Relaxed structures: P-6m2 WN(0001) on Pnma BiF3(100)

9 cells of WN(0001) on 2 of BiF3(100), with [11-20] along [01-1]; the film is strained by +2.4% and −3.3% in the plane and +0.5% along its normal. The learned potential PET-MAD placed the film on the substrate, for up to three pairs of terminations. DFT then relaxed up to 6 Å on each side of the interface, with the rest of the substrate held and the rest of the film rigid, and the same atoms of each slab alone.

The interface (24 Bi, 72 F, 36 N and 36 W atoms), relaxed in r2SCAN+rVV10:
168
Lattice="4.3694 7.1461 0 -4.3694 7.1461 0 0 0 46.08" pbc="T T F"
F -2.059 8.926 6.876
F 2.31 8.926 6.876
Bi -0.276 1.781 8.038
Bi -0.276 8.927 8.038
F 0.428 4.011 8.12
F -3.933 6.705 8.116
F 0.437 6.705 8.116
F 0.428 11.158 8.12
F -1.708 3.041 9.318
F -1.705 7.671 9.319
F 2.664 7.671 9.319
F -1.708 10.187 9.318
Bi -2.752 5.353 9.423
Bi 1.617 5.353 9.423
F 0.304 1.781 10.353
F 0.304 8.927 10.353
F -0.289 5.359 10.491
F -0.289 12.505 10.491
Bi -1.926 8.929 11.319
Bi 2.443 8.929 11.319
F 1.73 4.055 11.492
F -2.634 6.655 11.493
F 1.735 6.655 11.493
F 1.73 11.202 11.492
F -0.427 3.087 12.702
F -0.427 7.632 12.702
F 3.943 7.632 12.702
F -0.427 10.233 12.702
Bi 0.295 5.36 12.929
Bi 0.295 12.506 12.929
F -2.484 8.933 13.716
F 1.885 8.933 13.716
F -1.885 5.36 13.91
F 2.485 5.36 13.91
Bi -0.295 1.787 14.697
Bi -0.295 8.933 14.697
F 0.427 4.059 14.923
F -3.943 6.66 14.923
F 0.427 6.66 14.923
F 0.427 11.205 14.923
F -1.758 3.087 16.092
F -1.758 7.632 16.092
F 2.611 7.632 16.092
F -1.758 10.233 16.092
Bi -2.48 5.36 16.319
Bi 1.89 5.36 16.319
F 0.3 1.786 17.106
F 0.3 8.933 17.106
F -0.3 5.36 17.3
F -0.3 12.506 17.3
Bi -1.89 8.933 18.087
Bi 2.48 8.933 18.087
F 1.758 4.059 18.314
F -2.611 6.66 18.314
F 1.758 6.66 18.314
F 1.758 11.205 18.314
F -0.427 3.087 19.483
F -0.427 7.632 19.483
F 3.943 7.632 19.483
F -0.427 10.233 19.483
Bi 0.295 5.36 19.709
Bi 0.295 12.506 19.709
F -2.484 8.933 20.496
F 1.885 8.933 20.496
F -1.885 5.36 20.691
F 2.485 5.36 20.691
Bi -0.295 1.787 21.477
Bi -0.295 8.933 21.477
F 0.454 4.025 21.697
F -3.937 6.717 21.695
F 0.455 6.697 21.683
F 0.44 11.143 21.67
F -1.754 3.034 22.954
F -1.73 7.697 22.96
F 2.591 7.704 22.952
F -1.761 10.151 22.992
Bi 1.765 5.379 23.157
Bi -2.606 5.362 23.253
F -0.379 12.442 23.883
F 0.353 1.846 24.013
F -0.322 5.413 23.966
F 0.373 8.876 24.177
Bi -2.029 8.847 24.865
Bi 2.42 9.056 24.884
F -2.833 6.765 24.99
F 1.696 11.137 25.047
F 1.938 6.724 25.143
F 1.698 3.959 25.17
Bi 3.117 5.195 26.673
Bi -0.046 6.074 27.108
F 3.535 7.526 27.245
F -0.872 9.956 27.218
F 0.525 2.689 27.278
F -2.412 7.686 27.317
F 2.01 9.83 27.312
F 0.924 12.319 27.39
W 0.543 2.792 29.182
W -2.33 7.574 29.245
W 1.991 5.199 29.341
W 3.491 7.553 29.263
W -0.897 9.939 29.256
W 2.022 9.867 29.256
W 0.629 12.3 29.341
W -0.908 5.157 29.506
W 0.562 7.574 29.456
N 0.571 1.168 30.659
N -0.974 8.338 30.737
N -0.899 3.469 30.814
N 2.012 3.519 30.759
N -2.412 5.925 30.834
N 3.518 5.903 30.775
N 2.1 8.312 30.761
N 0.566 10.656 30.797
N 0.571 5.903 30.882
W 0.566 2.721 32.164
W -0.9 5.12 32.236
W 2.027 5.127 32.207
W -2.375 7.538 32.206
W 0.556 7.53 32.216
W 3.506 7.517 32.193
W -0.916 9.897 32.182
W 2.031 9.892 32.202
W 0.547 12.276 32.22
N -0.894 8.297 33.648
N 2.014 8.298 33.65
N 0.559 1.152 33.657
N -0.889 3.533 33.678
N 2.016 3.539 33.672
N -2.347 5.922 33.662
N 0.558 5.92 33.651
N 3.477 5.921 33.657
N 0.557 10.682 33.672
W 0.561 2.76 35.087
W -0.895 5.142 35.087
W 2.017 5.142 35.087
W -2.352 7.524 35.087
W 0.561 7.524 35.087
W 3.474 7.524 35.087
W -0.896 9.906 35.087
W 2.017 9.906 35.087
W 0.561 12.288 35.087
N 0.562 1.141 36.461
N -0.895 3.523 36.461
N 2.018 3.523 36.461
N -2.351 5.905 36.461
N 0.562 5.905 36.461
N 3.474 5.905 36.461
N -0.895 8.287 36.461
N 2.018 8.287 36.461
N 0.562 10.669 36.461
W 0.566 2.71 37.996
W -0.89 5.092 37.996
W 2.022 5.092 37.996
W -2.347 7.474 37.996
W 0.566 7.474 37.996
W 3.479 7.474 37.996
W -0.89 9.856 37.996
W 2.023 9.856 37.996
W 0.566 12.238 37.996
N 0.565 1.074 39.126
N -0.891 3.456 39.126
N 2.022 3.456 39.126
N -2.348 5.838 39.126
N 0.565 5.838 39.126
N 3.478 5.838 39.126
N -0.891 8.22 39.126
N 2.022 8.22 39.126
N 0.565 10.602 39.126

The strained slab of P-6m2 WN(0001) alone (36 N and 36 W atoms), relaxed in r2SCAN+rVV10:
72
Lattice="4.3694 7.1461 0 -4.3694 7.1461 0 0 0 23.04" pbc="T T F"
W 0.457 2.82 6.638
W -1 5.202 6.638
W 1.913 5.202 6.638
W -2.456 7.584 6.638
W 0.457 7.584 6.638
W 3.37 7.584 6.638
W -1 9.966 6.638
W 1.913 9.966 6.638
W 0.457 12.348 6.638
N 0.457 1.153 8.063
N -1 3.535 8.063
N 1.913 3.535 8.063
N -2.456 5.917 8.063
N 0.457 5.917 8.063
N 3.37 5.917 8.063
N -1 8.299 8.063
N 1.913 8.299 8.063
N 0.457 10.681 8.063
W 0.456 2.772 9.463
W -1 5.154 9.463
W 1.913 5.154 9.463
W -2.457 7.536 9.463
W 0.456 7.536 9.463
W 3.369 7.537 9.463
W -1 9.919 9.463
W 1.913 9.919 9.463
W 0.456 12.301 9.463
N 0.456 1.166 10.928
N -1.001 3.548 10.928
N 1.912 3.548 10.928
N -2.457 5.93 10.928
N 0.456 5.93 10.928
N 3.369 5.93 10.928
N -1.001 8.312 10.928
N 1.912 8.312 10.928
N 0.456 10.694 10.928
W 0.456 2.778 12.347
W -1.001 5.16 12.347
W 1.912 5.16 12.347
W -2.457 7.542 12.347
W 0.456 7.542 12.347
W 3.369 7.542 12.347
W -1.001 9.924 12.347
W 1.912 9.924 12.347
W 0.456 12.306 12.347
N 0.456 1.159 13.721
N -1 3.541 13.721
N 1.913 3.541 13.721
N -2.457 5.923 13.721
N 0.456 5.923 13.721
N 3.369 5.923 13.721
N -1 8.305 13.721
N 1.913 8.305 13.721
N 0.456 10.687 13.721
W 0.461 2.728 15.256
W -0.996 5.11 15.256
W 1.917 5.11 15.256
W -2.452 7.492 15.256
W 0.461 7.492 15.256
W 3.374 7.492 15.256
W -0.996 9.874 15.256
W 1.917 9.875 15.256
W 0.461 12.257 15.256
N 0.46 1.092 16.386
N -0.997 3.475 16.386
N 1.916 3.475 16.386
N -2.453 5.857 16.386
N 0.46 5.856 16.386
N 3.373 5.856 16.386
N -0.997 8.239 16.386
N 1.916 8.239 16.386
N 0.46 10.621 16.386

The interface (24 Bi, 72 F, 36 N and 36 W atoms), relaxed in r2SCAN+rVV10:
168
Lattice="4.3694 7.1461 0 -4.3694 7.1461 0 0 0 44.8" pbc="T T F"
F -1.573 3.282 6.57
F -1.559 7.443 6.577
F 2.811 7.443 6.577
F -1.573 10.428 6.57
Bi -2.371 5.362 7.047
Bi 1.998 5.362 7.047
F 0.526 1.796 7.652
F 0.526 8.943 7.652
F -0.335 5.355 7.791
F -0.335 12.502 7.791
Bi -1.587 8.937 8.298
Bi 2.782 8.937 8.298
F 1.818 4.114 8.811
F -2.555 6.609 8.811
F 1.814 6.609 8.811
F 1.818 11.26 8.811
F -0.393 3.136 10.033
F -0.397 7.588 10.032
F 3.972 7.588 10.032
F -0.393 10.282 10.033
Bi 0.252 5.361 10.346
Bi 0.252 12.507 10.346
F -2.428 8.933 11.115
F 1.942 8.933 11.115
F -1.874 5.36 11.257
F 2.495 5.36 11.257
Bi -0.295 1.787 12.031
Bi -0.295 8.933 12.031
F 0.427 4.059 12.258
F -3.943 6.66 12.258
F 0.427 6.66 12.258
F 0.427 11.205 12.258
F -1.758 3.087 13.427
F -1.758 7.632 13.427
F 2.611 7.632 13.427
F -1.758 10.233 13.427
Bi -2.48 5.36 13.654
Bi 1.89 5.36 13.654
F 0.3 1.786 14.44
F 0.3 8.933 14.44
F -0.3 5.36 14.635
F -0.3 12.506 14.635
Bi -1.89 8.933 15.421
Bi 2.48 8.933 15.421
F 1.758 4.059 15.648
F -2.611 6.66 15.648
F 1.758 6.66 15.648
F 1.758 11.205 15.648
F -0.427 3.087 16.817
F -0.427 7.632 16.817
F 3.943 7.632 16.817
F -0.427 10.233 16.817
Bi 0.295 5.36 17.044
Bi 0.295 12.506 17.044
F -2.484 8.933 17.831
F 1.885 8.933 17.831
F -1.885 5.36 18.025
F 2.485 5.36 18.025
Bi -0.295 1.787 18.812
Bi -0.295 8.933 18.812
F 0.427 4.059 19.038
F -3.943 6.66 19.038
F 0.427 6.66 19.038
F 0.427 11.205 19.038
F -1.758 3.087 20.207
F -1.758 7.632 20.207
F 2.611 7.632 20.207
F -1.758 10.233 20.207
Bi -2.48 5.36 20.434
Bi 1.89 5.36 20.434
F 0.443 8.94 21.086
F -0.377 5.376 21.197
F 0.418 1.778 21.261
F -0.419 12.468 21.78
Bi -2.02 8.932 22.227
Bi 2.279 8.901 22.214
F 1.391 3.949 22.309
F -2.874 6.811 22.319
F 1.496 6.655 22.404
F 1.679 11.187 22.407
F 0.711 9.01 23.68
F -1.045 6.296 23.941
F 3.55 7.144 23.946
Bi 0.479 12.608 23.877
F -0.64 3.485 24.024
Bi 0.679 5.116 24.135
F -1.218 11.315 24.072
F -2.828 8.868 24.214
Bi -0.694 8.859 26.063
Bi 2.895 8.873 26.063
F 1.134 4.14 26.41
F -1.772 4.174 26.395
F -3.231 6.423 26.415
F -0.249 6.407 26.395
F 2.595 6.4 26.388
F -0.227 11.302 26.404
W -3.213 6.488 28.329
W -1.761 4.101 28.366
W 1.155 4.066 28.355
W -0.293 6.471 28.377
W 2.615 6.465 28.363
W -0.286 11.236 28.372
W 1.153 8.871 28.523
W -0.299 1.723 28.558
W -1.774 8.871 28.581
N -0.3 4.849 29.816
N 2.615 4.849 29.811
N 1.158 12 29.821
N -1.766 7.158 29.921
N 1.157 7.17 29.897
N 4.078 7.162 29.912
N -0.298 9.623 29.926
N 2.614 9.62 29.917
N 1.146 2.496 29.97
W -0.307 1.669 31.322
W -1.756 4.067 31.304
W 1.157 4.088 31.326
W -3.213 6.414 31.297
W -0.302 6.42 31.3
W 2.615 6.419 31.293
W -1.754 8.815 31.322
W 1.158 8.816 31.315
W -0.3 11.217 31.308
N 1.157 2.455 32.762
N -0.305 4.842 32.761
N 2.616 4.842 32.762
N -1.755 7.229 32.778
N 1.157 7.231 32.78
N 4.064 7.229 32.778
N -0.298 9.603 32.753
N 2.608 9.603 32.752
N 1.156 11.986 32.769
W -0.301 1.685 34.192
W -1.758 4.067 34.192
W 1.155 4.066 34.192
W -3.214 6.449 34.192
W -0.301 6.449 34.192
W 2.611 6.449 34.192
W -1.758 8.831 34.192
W 1.155 8.831 34.192
W -0.301 11.213 34.192
N 1.156 2.447 35.566
N -0.301 4.829 35.566
N 2.612 4.829 35.566
N -1.757 7.211 35.566
N 1.156 7.211 35.566
N 4.069 7.211 35.566
N -0.301 9.593 35.566
N 2.612 9.593 35.566
N 1.156 11.975 35.566
W -0.296 1.635 37.101
W -1.753 4.017 37.101
W 1.16 4.017 37.101
W -3.209 6.399 37.101
W -0.296 6.399 37.101
W 2.616 6.399 37.101
W -1.753 8.781 37.101
W 1.16 8.781 37.101
W -0.296 11.163 37.101
N 1.159 2.381 38.231
N -0.297 4.763 38.231
N 2.616 4.763 38.231
N -1.754 7.145 38.231
N 1.159 7.145 38.231
N 4.072 7.145 38.231
N -0.297 9.527 38.231
N 2.616 9.527 38.231
N 1.159 11.909 38.231

The interface (24 Bi, 72 F, 36 N and 36 W atoms), relaxed in r2SCAN+rVV10:
168
Lattice="4.3694 7.1461 0 -4.3694 7.1461 0 0 0 44.8" pbc="T T F"
F -1.573 3.282 6.717
F -1.559 7.443 6.724
F 2.811 7.443 6.724
F -1.573 10.428 6.717
Bi -2.371 5.362 7.194
Bi 1.998 5.362 7.194
F 0.526 1.796 7.799
F 0.526 8.943 7.799
F -0.335 5.355 7.938
F -0.335 12.502 7.938
Bi -1.587 8.937 8.445
Bi 2.782 8.937 8.445
F 1.818 4.114 8.958
F -2.555 6.609 8.958
F 1.814 6.609 8.958
F 1.818 11.26 8.958
F -0.393 3.136 10.18
F -0.397 7.588 10.18
F 3.972 7.588 10.18
F -0.393 10.282 10.18
Bi 0.252 5.361 10.493
Bi 0.252 12.507 10.493
F -2.428 8.933 11.262
F 1.942 8.933 11.262
F -1.874 5.36 11.404
F 2.495 5.36 11.404
Bi -0.295 1.787 12.178
Bi -0.295 8.933 12.178
F 0.427 4.059 12.405
F -3.943 6.66 12.405
F 0.427 6.66 12.405
F 0.427 11.205 12.405
F -1.758 3.087 13.574
F -1.758 7.632 13.574
F 2.611 7.632 13.574
F -1.758 10.233 13.574
Bi -2.48 5.36 13.801
Bi 1.89 5.36 13.801
F 0.3 1.786 14.588
F 0.3 8.933 14.588
F -0.3 5.36 14.782
F -0.3 12.506 14.782
Bi -1.89 8.933 15.569
Bi 2.48 8.933 15.569
F 1.758 4.059 15.796
F -2.611 6.66 15.796
F 1.758 6.66 15.796
F 1.758 11.205 15.796
F -0.427 3.087 16.964
F -0.427 7.632 16.964
F 3.943 7.632 16.964
F -0.427 10.233 16.964
Bi 0.295 5.36 17.191
Bi 0.295 12.506 17.191
F -2.484 8.933 17.978
F 1.885 8.933 17.978
F -1.885 5.36 18.172
F 2.485 5.36 18.172
Bi -0.295 1.787 18.959
Bi -0.295 8.933 18.959
F 0.427 4.059 19.186
F -3.943 6.66 19.186
F 0.427 6.66 19.186
F 0.427 11.205 19.186
F -1.758 3.087 20.355
F -1.758 7.632 20.355
F 2.611 7.632 20.355
F -1.758 10.233 20.355
Bi -2.48 5.36 20.581
Bi 1.89 5.36 20.581
F 0.301 1.782 21.342
F 0.302 8.931 21.343
F -0.259 5.353 21.5
F -0.26 12.5 21.505
Bi -1.925 8.93 22.259
Bi 2.443 8.931 22.26
F 1.767 4.01 22.573
F -2.6 6.702 22.574
F 1.77 6.708 22.555
F 1.765 11.156 22.574
F -0.416 3.015 23.787
F -0.412 7.69 23.795
F 3.967 7.686 23.799
F -0.408 10.159 23.807
Bi 0.532 5.357 24.232
Bi 0.537 12.494 24.256
F -2.539 8.94 24.829
F -1.734 5.338 24.93
F 2.642 5.362 24.9
F 1.822 8.926 24.854
Bi -0.206 1.786 25.57
Bi -0.213 8.917 25.583
F 0.573 3.909 25.938
F -3.794 6.825 25.979
F 0.559 6.786 25.959
F 0.556 11.024 25.994
N -0.905 10.175 28.349
N 0.547 3.023 28.367
N -0.903 5.413 28.357
N 2.004 5.413 28.356
N -2.359 7.802 28.36
N 0.549 7.811 28.372
N 3.463 7.805 28.361
N 2.011 10.176 28.355
N 0.552 12.558 28.364
W -0.908 2.282 29.517
W -2.361 4.667 29.452
W 0.551 4.666 29.46
W -3.817 7.051 29.5
W -0.905 7.051 29.5
W 2.006 7.051 29.498
W -2.361 9.428 29.502
W 0.553 9.432 29.513
W -0.906 11.814 29.453
N 0.551 3.095 31.011
N -0.906 5.474 31.018
N 2.007 5.474 31.016
N -2.361 7.853 31.012
N 0.55 7.853 31.016
N 3.462 7.85 31.014
N -0.906 10.244 31.003
N 2.008 10.245 31.007
N 0.551 12.621 31.02
W -0.906 2.304 32.4
W -2.362 4.686 32.394
W 0.551 4.685 32.395
W -3.818 7.067 32.398
W -0.906 7.066 32.399
W 2.006 7.066 32.398
W -2.361 9.451 32.397
W 0.55 9.452 32.399
W -0.906 11.832 32.393
N 0.551 3.071 33.819
N -0.905 5.453 33.819
N 2.008 5.453 33.819
N -2.362 7.835 33.819
N 0.551 7.835 33.819
N 3.464 7.835 33.819
N -0.905 10.217 33.819
N 2.008 10.217 33.819
N 0.551 12.599 33.819
W -0.896 2.296 35.272
W -2.352 4.678 35.272
W 0.561 4.678 35.272
W -3.809 7.06 35.272
W -0.896 7.06 35.272
W 2.017 7.06 35.272
W -2.352 9.442 35.272
W 0.561 9.442 35.272
W -0.896 11.824 35.272
N 0.557 3.066 36.654
N -0.9 5.449 36.654
N 2.013 5.449 36.654
N -2.356 7.831 36.654
N 0.557 7.831 36.654
N 3.47 7.83 36.654
N -0.9 10.213 36.654
N 2.013 10.213 36.654
N 0.557 12.595 36.654
W -0.9 2.316 38.082
W -2.356 4.698 38.082
W 0.556 4.698 38.082
W -3.813 7.08 38.082
W -0.9 7.08 38.082
W 2.013 7.08 38.082
W -2.357 9.463 38.082
W 0.556 9.463 38.082
W -0.9 11.845 38.082

The strained slab of P-6m2 WN(0001) alone (36 N and 36 W atoms), relaxed in r2SCAN+rVV10:
72
Lattice="4.3694 7.1461 0 -4.3694 7.1461 0 0 0 23.04" pbc="T T F"
N 0.55 3.053 6.665
N -0.907 5.435 6.665
N 2.006 5.435 6.665
N -2.363 7.817 6.665
N 0.55 7.817 6.665
N 3.463 7.817 6.665
N -0.907 10.199 6.665
N 2.006 10.199 6.665
N 0.55 12.581 6.665
W -0.906 2.307 7.79
W -2.363 4.689 7.79
W 0.55 4.689 7.79
W -3.819 7.071 7.79
W -0.906 7.071 7.79
W 2.007 7.071 7.79
W -2.363 9.453 7.789
W 0.55 9.453 7.79
W -0.906 11.835 7.79
N 0.55 3.116 9.315
N -0.907 5.497 9.315
N 2.006 5.498 9.315
N -2.363 7.88 9.315
N 0.55 7.88 9.315
N 3.463 7.88 9.315
N -0.907 10.262 9.315
N 2.006 10.262 9.315
N 0.55 12.644 9.315
W -0.907 2.327 10.699
W -2.363 4.709 10.699
W 0.549 4.709 10.699
W -3.82 7.091 10.699
W -0.907 7.091 10.699
W 2.006 7.091 10.699
W -2.363 9.473 10.699
W 0.549 9.473 10.699
W -0.907 11.855 10.699
N 0.55 3.094 12.122
N -0.906 5.476 12.122
N 2.006 5.476 12.122
N -2.363 7.858 12.122
N 0.55 7.858 12.122
N 3.463 7.858 12.122
N -0.906 10.24 12.122
N 2.006 10.24 12.122
N 0.55 12.622 12.122
W -0.897 2.319 13.575
W -2.353 4.701 13.575
W 0.559 4.701 13.575
W -3.81 7.083 13.575
W -0.897 7.083 13.575
W 2.016 7.083 13.575
W -2.353 9.465 13.575
W 0.559 9.465 13.575
W -0.897 11.847 13.575
N 0.555 3.089 14.957
N -0.901 5.471 14.957
N 2.012 5.471 14.957
N -2.358 7.853 14.957
N 0.555 7.853 14.957
N 3.468 7.853 14.957
N -0.901 10.235 14.957
N 2.012 10.235 14.957
N 0.555 12.617 14.957
W -0.901 2.339 16.385
W -2.358 4.721 16.385
W 0.555 4.721 16.385
W -3.814 7.103 16.385
W -0.901 7.103 16.385
W 2.012 7.103 16.385
W -2.358 9.485 16.385
W 0.555 9.485 16.385
W -0.901 11.867 16.385
